Relaxed structures: C2/m TiO(20-1) on P6/mmm LaGa2(10-12)

3 cells of TiO(20-1) on 2 of LaGa2(10-12), with [1-32] along [1-210]; the film is strained by −1.5% and −3.1% in the plane and +0.9% along its normal. The learned potential PET-MAD placed the film on the substrate, for up to three pairs of terminations. DFT then relaxed up to 6 Å on each side of the interface, with the rest of the substrate held and the rest of the film rigid, and the same atoms of each slab alone.

The interface (28 Ga, 14 La, 45 O and 45 Ti atoms), relaxed in r2SCAN+rVV10:
132
Lattice="8.5663 0 0 0 8.6544 0 0 0 38.4" pbc="T T F"
La 2.128 3.409 7.049
La 6.411 3.409 7.049
Ga 2.134 0.075 7.656
Ga 6.417 0.075 7.656
Ga 4.274 1.379 7.85
Ga 8.558 1.379 7.85
La 4.277 6.799 8.637
La 8.56 6.799 8.637
Ga 4.275 3.543 9.239
Ga 8.558 3.543 9.239
Ga 2.134 4.65 9.877
Ga 6.417 4.65 9.877
La 2.143 1.39 10.632
La 6.426 1.39 10.632
Ga 2.133 6.812 11.105
Ga 6.417 6.812 11.105
Ga 4.275 7.837 11.794
Ga 8.559 7.837 11.794
La 0 4.59 12.42
La 4.283 4.59 12.42
Ga 0 1.323 13.057
Ga 4.283 1.323 13.057
Ga 2.142 2.383 13.694
Ga 6.425 2.383 13.694
La 2.125 7.743 14.394
La 6.426 7.776 14.452
Ga 2.139 4.536 14.886
Ga 6.417 4.537 14.901
Ga 4.265 5.588 15.601
Ga 0.001 5.488 15.729
La 0.049 2.148 16.146
La 4.201 2.22 16.207
Ga 0.009 7.748 16.908
Ga 4.234 7.799 16.907
La 6.362 5.616 18.029
Ga 6.409 8.637 18.02
La 2.173 5.547 18.066
Ga 6.453 2.446 18.227
Ga 2.095 8.588 18.188
Ga 2.123 2.354 18.515
Ga 8.531 3.717 18.677
Ga 4.415 3.453 19.135
O 1.955 6.094 20.651
O 4.754 0.418 20.855
Ti 6.223 1.785 20.89
Ti 0.617 1.861 20.866
O 4.882 6.19 20.929
Ti 0.57 7.587 20.947
Ti 3.35 7.652 20.892
Ti 6.234 7.665 20.903
O 7.751 0.405 20.977
Ti 3.373 1.866 21.035
Ti 6.263 4.567 21.127
Ti 0.428 4.777 21.076
O 7.676 3.228 21.184
Ti 3.419 4.758 21.151
O 1.938 3.362 21.302
Ti 2.025 0.332 22.866
Ti 7.756 6.125 22.922
O 6.195 1.805 23.04
Ti 4.896 3.198 22.977
O 3.362 7.612 22.996
O 6.268 7.589 23.032
O 0.483 7.684 23.034
Ti 7.58 0.495 23.128
O 0.567 1.796 23.06
O 3.318 1.899 23.113
O 0.544 4.773 23.145
O 6.195 4.801 23.141
Ti 4.722 6.271 23.075
O 3.405 4.698 23.159
Ti 1.852 3.365 23.317
O 1.928 0.417 25.044
Ti 6.265 1.802 25.136
O 4.797 3.303 25.099
O 7.633 6.211 25.072
Ti 3.401 7.58 25.128
Ti 6.183 7.648 25.142
O 4.744 0.448 25.216
Ti 0.468 1.869 25.158
Ti 3.29 1.929 25.222
O 7.591 3.34 25.229
Ti 0.521 4.73 25.175
Ti 3.356 4.777 25.191
Ti 6.14 4.832 25.216
O 1.891 6.243 25.228
Ti 0.414 7.729 25.197
Ti 7.654 0.412 27.135
Ti 1.943 3.297 27.135
Ti 4.798 6.182 27.135
O 0.454 1.914 27.231
O 3.308 1.898 27.242
O 6.174 1.9 27.232
O 0.463 4.785 27.232
O 3.309 4.799 27.231
O 6.164 4.783 27.242
O 0.453 7.668 27.242
O 3.318 7.669 27.232
O 6.165 7.684 27.231
Ti 4.685 0.516 27.345
Ti 7.541 3.401 27.345
Ti 1.83 6.286 27.345
O 7.618 0.443 29.254
O 1.867 0.477 29.341
Ti 3.354 1.858 29.342
Ti 6.179 1.891 29.345
Ti 0.399 1.968 29.337
O 1.907 3.328 29.254
O 4.722 3.362 29.341
Ti 6.209 4.743 29.342
Ti 0.468 4.776 29.345
Ti 3.255 4.853 29.337
O 4.763 6.213 29.254
O 7.578 6.247 29.341
Ti 0.498 7.628 29.342
Ti 3.323 7.66 29.345
Ti 6.11 7.737 29.337
Ti 4.826 0.386 31.313
Ti 1.777 0.558 31.327
Ti 7.682 3.271 31.313
Ti 4.633 3.443 31.327
Ti 1.971 6.156 31.313
Ti 7.488 6.327 31.327
O 0.457 1.902 31.385
O 3.345 1.865 31.448
O 6.086 1.993 31.442
O 3.313 4.787 31.385
O 6.2 4.75 31.448
O 0.375 4.877 31.442
O 0.489 7.635 31.448
O 6.168 7.672 31.385
O 3.23 7.762 31.442

The strained slab of C2/m TiO(20-1) alone (45 O and 45 Ti atoms), relaxed in r2SCAN+rVV10:
90
Lattice="8.5663 0 0 0 8.6544 0 0 0 24" pbc="T T F"
O 4.8 0.321 6.609
O 7.655 3.206 6.61
O 1.944 6.091 6.61
O 7.699 0.275 6.669
O 1.988 3.16 6.67
O 4.844 6.044 6.67
Ti 0.556 1.72 7.011
Ti 3.411 4.606 7.011
Ti 6.267 7.49 7.011
Ti 3.415 1.719 7.052
Ti 6.228 1.768 7.057
Ti 6.27 4.604 7.052
Ti 0.516 4.654 7.056
Ti 0.56 7.489 7.052
Ti 3.372 7.538 7.056
Ti 2.013 0.259 8.85
Ti 4.869 3.144 8.85
Ti 7.724 6.029 8.85
Ti 7.619 0.354 8.866
Ti 1.908 3.239 8.866
Ti 4.763 6.124 8.866
O 6.242 1.745 9.022
O 0.521 1.757 9.026
O 0.531 4.63 9.022
O 3.377 4.641 9.026
O 3.387 7.515 9.022
O 6.232 7.526 9.026
O 3.366 1.775 9.077
O 6.222 4.66 9.077
O 0.511 7.545 9.077
O 1.948 0.321 10.995
O 4.804 3.206 10.995
O 7.659 6.091 10.995
O 4.767 0.354 11.147
Ti 6.281 1.71 11.059
Ti 0.501 1.781 11.094
Ti 3.304 1.836 11.138
O 7.623 3.238 11.147
Ti 0.57 4.595 11.059
Ti 3.356 4.665 11.094
Ti 6.159 4.721 11.138
O 1.912 6.123 11.147
Ti 3.426 7.479 11.059
Ti 0.449 7.606 11.138
Ti 6.211 7.55 11.094
Ti 7.684 0.3 13.056
Ti 1.974 3.185 13.056
Ti 4.829 6.07 13.056
O 0.484 1.802 13.152
O 3.339 1.786 13.163
O 6.204 1.788 13.153
O 0.493 4.672 13.153
O 3.34 4.687 13.152
O 6.194 4.671 13.163
O 0.483 7.555 13.163
O 3.349 7.557 13.153
O 6.195 7.572 13.152
Ti 4.716 0.404 13.265
Ti 7.571 3.289 13.265
Ti 1.861 6.174 13.265
O 7.649 0.331 15.175
O 1.938 3.216 15.175
O 4.793 6.101 15.175
O 1.897 0.365 15.262
Ti 3.384 1.746 15.263
Ti 6.209 1.779 15.266
Ti 0.43 1.856 15.258
O 4.753 3.25 15.262
Ti 6.24 4.631 15.263
Ti 0.498 4.663 15.266
Ti 3.285 4.74 15.258
O 7.608 6.135 15.262
Ti 0.529 7.516 15.263
Ti 3.354 7.548 15.266
Ti 6.141 7.625 15.258
Ti 4.857 0.274 17.234
Ti 1.808 0.446 17.248
Ti 7.712 3.159 17.234
Ti 4.663 3.33 17.248
Ti 2.002 6.044 17.234
Ti 7.519 6.215 17.248
O 0.488 1.79 17.306
O 3.343 4.675 17.306
O 6.199 7.56 17.306
O 3.375 1.753 17.369
O 6.116 1.88 17.363
O 6.231 4.638 17.369
O 0.406 4.765 17.363
O 0.52 7.523 17.369
O 3.261 7.65 17.363

The interface (28 Ga, 14 La, 45 O and 45 Ti atoms), relaxed in r2SCAN+rVV10:
132
Lattice="8.5663 0 0 0 8.6544 0 0 0 38.4" pbc="T T F"
Ga 2.138 8.523 6.998
Ga 6.421 8.523 6.998
Ga 4.279 1.042 7.545
Ga 8.562 1.042 7.545
La 4.281 6.599 7.713
La 8.564 6.599 7.713
Ga 4.28 3.385 8.547
Ga 8.563 3.385 8.547
Ga 2.138 4.506 9.142
Ga 6.421 4.506 9.142
La 2.144 1.42 9.748
La 6.427 1.42 9.748
Ga 2.139 6.849 10.033
Ga 6.422 6.849 10.033
Ga 4.28 7.809 10.895
Ga 8.563 7.809 10.895
La 0.004 4.635 11.589
La 4.287 4.635 11.589
Ga 0 1.323 12.168
Ga 4.283 1.323 12.168
Ga 2.142 2.383 12.805
Ga 6.425 2.383 12.805
La 2.142 7.77 13.442
La 6.425 7.77 13.442
Ga 2.14 4.499 14.114
Ga 6.424 4.465 14.16
Ga 4.3 5.58 14.745
Ga 8.552 5.526 14.764
La 4.288 2.286 15.355
La 8.554 2.267 15.36
Ga 0.019 7.655 15.98
Ga 4.358 7.734 16.008
Ga 2.146 0.126 16.508
Ga 6.562 0.021 16.938
La 2.216 5.499 17.203
La 6.311 5.499 17.375
Ga 1.891 2.175 18
Ga 6.499 2.327 17.991
Ga 4.162 3.526 18.192
Ga 0.02 3.71 18.281
La 4.206 0.564 18.941
La 0.675 7.686 19.251
Ti 1.165 1.711 20.756
Ti 4.014 4.426 20.798
O 5.208 5.995 20.786
O 2.401 0.196 20.89
Ti 6.67 1.795 20.947
Ti 0.83 4.639 20.909
O 2.398 5.925 20.88
O 8.144 6.098 20.912
O 5.32 0.171 20.997
O 8.116 0.301 20.952
O 5.244 3.042 20.962
O 8.211 3.039 21.035
Ti 6.654 7.277 21.023
O 2.348 3.231 21.064
Ti 3.699 7.376 21.097
O 1.005 1.683 22.922
Ti 2.457 0.167 23.012
Ti 8.042 0.337 23.038
Ti 5.317 3.061 23.007
O 3.82 4.539 22.962
Ti 2.41 6.022 23.046
Ti 8.159 5.953 22.991
Ti 5.209 6.051 22.975
Ti 5.249 0.243 23.054
O 3.799 1.703 23.134
Ti 8.112 3.131 23.082
Ti 2.331 3.205 23.099
O 6.658 4.585 23.119
O 0.939 7.48 23.127
O 6.716 7.477 23.062
Ti 6.719 1.658 25.005
Ti 1.002 4.549 25.004
Ti 3.869 7.419 25.006
O 2.393 0.24 25.126
O 5.178 0.325 25.139
O 8.081 0.299 25.123
O 5.247 3.127 25.132
O 2.357 3.172 25.144
O 8.034 3.212 25.149
O 5.21 6.048 25.105
O 8.105 6.012 25.125
O 2.32 6.098 25.127
Ti 3.705 1.798 25.271
Ti 6.552 4.692 25.271
Ti 0.844 7.573 25.275
O 6.625 1.746 27.146
O 0.914 4.631 27.146
O 3.77 7.515 27.146
Ti 2.328 0.31 27.209
Ti 8.077 0.278 27.178
Ti 5.148 0.354 27.225
Ti 2.366 3.163 27.178
Ti 5.183 3.195 27.209
Ti 8.003 3.239 27.225
Ti 5.221 6.047 27.178
Ti 2.293 6.123 27.225
Ti 8.039 6.08 27.209
O 0.894 1.765 27.254
O 3.75 4.65 27.254
O 6.605 7.535 27.254
O 2.341 0.306 29.27
O 5.177 0.323 29.283
O 8.028 0.322 29.251
O 2.317 3.206 29.251
O 5.196 3.191 29.27
O 8.033 3.207 29.283
O 2.322 6.092 29.283
O 5.173 6.091 29.251
O 8.052 6.076 29.27
Ti 3.791 1.726 29.382
Ti 0.848 1.806 29.395
Ti 6.646 4.611 29.382
Ti 3.704 4.69 29.395
Ti 0.935 7.496 29.382
Ti 6.559 7.575 29.395
Ti 5.19 0.306 31.248
Ti 8.045 3.191 31.248
Ti 2.334 6.075 31.248
Ti 2.322 0.319 31.292
Ti 8.014 0.33 31.287
Ti 2.303 3.215 31.287
Ti 5.177 3.204 31.292
Ti 5.158 6.1 31.287
Ti 8.033 6.089 31.292
O 3.729 1.785 31.637
O 6.584 4.67 31.637
O 0.873 7.554 31.637
O 6.628 1.742 31.665
O 0.918 4.627 31.665
O 3.773 7.512 31.665

The strained slab of C2/m TiO(20-1) alone (45 O and 45 Ti atoms), relaxed in r2SCAN+rVV10:
90
Lattice="8.5663 0 0 0 8.6544 0 0 0 24" pbc="T T F"
O 5.497 0.087 6.623
O 8.195 0.262 6.608
O 8.352 2.972 6.624
O 2.484 3.147 6.608
O 2.642 5.857 6.624
O 5.34 6.032 6.607
O 2.544 0.194 6.655
Ti 1.233 1.529 6.75
O 5.4 3.079 6.655
Ti 4.088 4.414 6.75
O 8.255 5.964 6.655
Ti 6.943 7.299 6.75
Ti 6.728 1.726 6.785
Ti 1.017 4.611 6.785
Ti 3.873 7.496 6.785
Ti 2.601 0.13 8.709
Ti 5.381 0.212 8.742
Ti 8.19 0.26 8.717
Ti 5.456 3.015 8.709
Ti 2.479 3.145 8.717
Ti 8.236 3.096 8.742
Ti 8.311 5.9 8.709
Ti 2.525 5.981 8.742
Ti 5.334 6.03 8.717
O 1.125 1.629 8.751
O 3.981 4.513 8.751
O 6.836 7.398 8.751
O 3.935 1.667 8.86
O 6.79 4.551 8.86
O 1.08 7.436 8.86
Ti 6.864 1.604 10.719
Ti 1.153 4.489 10.719
Ti 4.008 7.374 10.719
O 2.543 0.183 10.842
O 8.212 0.233 10.829
O 5.318 0.278 10.836
O 2.501 3.118 10.829
O 5.399 3.068 10.842
O 8.174 3.163 10.835
O 2.463 6.048 10.835
O 5.357 6.003 10.829
O 8.254 5.952 10.842
Ti 3.841 1.754 10.994
Ti 6.697 4.639 10.994
Ti 0.986 7.524 10.994
Ti 8.227 0.218 12.888
Ti 2.478 0.25 12.919
Ti 5.298 0.294 12.935
O 6.775 1.686 12.856
Ti 2.516 3.103 12.888
Ti 5.333 3.135 12.919
Ti 8.153 3.179 12.935
O 1.064 4.571 12.856
Ti 5.371 5.988 12.888
Ti 8.189 6.02 12.919
Ti 2.442 6.064 12.935
O 3.92 7.456 12.856
O 1.044 1.705 12.964
O 3.9 4.59 12.964
O 6.755 7.475 12.964
O 2.491 0.246 14.979
O 5.327 0.263 14.993
O 8.178 0.262 14.961
O 2.467 3.147 14.961
O 5.346 3.131 14.979
O 8.182 3.148 14.993
O 2.472 6.032 14.993
O 5.323 6.031 14.961
O 8.202 6.016 14.979
Ti 0.998 1.746 15.105
Ti 3.941 1.667 15.092
Ti 3.854 4.631 15.105
Ti 6.796 4.552 15.092
Ti 1.085 7.436 15.092
Ti 6.709 7.516 15.105
Ti 5.34 0.246 16.958
Ti 2.472 0.26 17.002
Ti 8.164 0.271 16.997
Ti 5.327 3.144 17.002
Ti 8.195 3.131 16.958
Ti 2.453 3.156 16.997
Ti 2.484 6.016 16.958
Ti 5.308 6.04 16.997
Ti 8.183 6.029 17.002
O 3.879 1.725 17.347
O 6.734 4.61 17.347
O 1.023 7.495 17.347
O 6.778 1.682 17.375
O 1.067 4.567 17.375
O 3.923 7.452 17.375

The interface (28 Ga, 14 La, 45 O and 45 Ti atoms), relaxed in r2SCAN+rVV10:
132
Lattice="8.5663 0 0 0 8.6544 0 0 0 38.4" pbc="T T F"
Ga 2.138 8.523 6.899
Ga 6.421 8.523 6.899
Ga 4.279 1.042 7.446
Ga 8.562 1.042 7.446
La 4.281 6.599 7.614
La 8.564 6.599 7.614
Ga 4.28 3.385 8.448
Ga 8.563 3.385 8.448
Ga 2.138 4.506 9.043
Ga 6.421 4.506 9.043
La 2.144 1.42 9.649
La 6.427 1.42 9.649
Ga 2.139 6.849 9.934
Ga 6.422 6.849 9.934
Ga 4.28 7.809 10.797
Ga 8.563 7.809 10.797
La 0.004 4.635 11.49
La 4.287 4.635 11.49
Ga 0 1.323 12.07
Ga 4.283 1.323 12.07
Ga 2.142 2.383 12.706
Ga 6.425 2.383 12.706
La 2.142 7.77 13.343
La 6.425 7.77 13.343
Ga 2.143 4.475 14.033
Ga 6.425 4.472 14.034
Ga 4.288 5.519 14.634
Ga 8.561 5.521 14.7
La 0.005 2.343 15.346
La 4.274 2.322 15.297
Ga 0.002 7.65 15.916
Ga 4.265 7.589 15.876
Ga 6.403 0.208 16.356
Ga 2.139 0.144 16.489
La 2.112 5.475 17.228
La 6.458 5.528 17.305
Ga 6.37 2.32 17.996
Ga 2.165 2.213 18.134
Ga 0.019 3.457 18.523
La 4.339 0.035 18.686
La 8.421 0.065 18.765
Ga 4.306 3.404 19.043
O 1.696 6.289 20.933
Ti 0.163 4.896 21.03
O 4.547 0.39 21.058
Ti 5.913 1.954 21.075
O 4.581 6.27 21.111
O 7.445 0.473 21.164
Ti 3.063 1.86 21.222
Ti 0.22 2.047 21.233
O 7.328 3.41 21.233
Ti 3.146 4.799 21.205
Ti 6.217 7.479 21.207
O 1.665 3.419 21.268
Ti 5.918 4.74 21.291
Ti 0.383 7.696 21.468
Ti 3.088 7.697 21.465
Ti 4.587 3.28 23.122
Ti 1.723 0.479 23.228
O 5.908 1.9 23.226
Ti 7.462 6.176 23.169
Ti 7.284 0.58 23.31
O 0.22 1.95 23.331
O 3.037 2.007 23.298
O 0.243 4.845 23.252
O 3.105 4.791 23.297
Ti 4.461 6.314 23.298
O 5.985 7.666 23.305
Ti 1.561 3.485 23.364
O 5.913 4.838 23.351
O 3.098 7.717 23.39
O 0.194 7.761 23.432
O 4.496 3.401 25.272
O 7.339 6.29 25.307
O 1.645 0.522 25.351
Ti 5.973 1.893 25.352
Ti 0.186 1.98 25.389
Ti 2.979 2.049 25.437
Ti 0.249 4.801 25.366
Ti 3.05 4.86 25.389
Ti 5.838 4.921 25.444
Ti 3.122 7.674 25.398
Ti 5.9 7.745 25.394
O 4.453 0.559 25.453
O 7.302 3.437 25.452
O 1.599 6.323 25.462
Ti 0.134 7.817 25.466
Ti 7.36 0.509 27.366
Ti 1.649 3.394 27.366
Ti 4.505 6.279 27.366
O 0.16 2.011 27.461
O 3.014 1.995 27.472
O 5.88 1.997 27.462
O 0.169 4.881 27.462
O 3.015 4.896 27.461
O 5.87 4.88 27.472
O 0.159 7.765 27.472
O 3.024 7.766 27.462
O 5.871 7.781 27.461
Ti 4.392 0.613 27.575
Ti 7.247 3.498 27.575
Ti 1.536 6.383 27.575
O 7.324 0.54 29.484
O 1.614 3.425 29.484
O 4.469 6.31 29.484
O 1.573 0.574 29.571
Ti 3.06 1.955 29.572
Ti 5.885 1.988 29.576
Ti 0.105 2.065 29.568
O 4.428 3.459 29.571
Ti 5.915 4.84 29.572
Ti 0.174 4.873 29.576
Ti 2.961 4.95 29.568
O 7.284 6.344 29.571
Ti 0.204 7.725 29.572
Ti 3.029 7.757 29.576
Ti 5.816 7.834 29.568
Ti 4.532 0.483 31.543
Ti 7.388 3.368 31.543
Ti 1.677 6.253 31.543
Ti 1.483 0.655 31.557
O 0.163 1.999 31.616
Ti 4.339 3.54 31.557
O 3.019 4.884 31.616
Ti 7.194 6.424 31.557
O 5.874 7.769 31.616
O 3.051 1.962 31.678
O 5.792 2.09 31.672
O 5.906 4.847 31.678
O 0.081 4.974 31.672
O 0.195 7.732 31.678
O 2.936 7.859 31.672
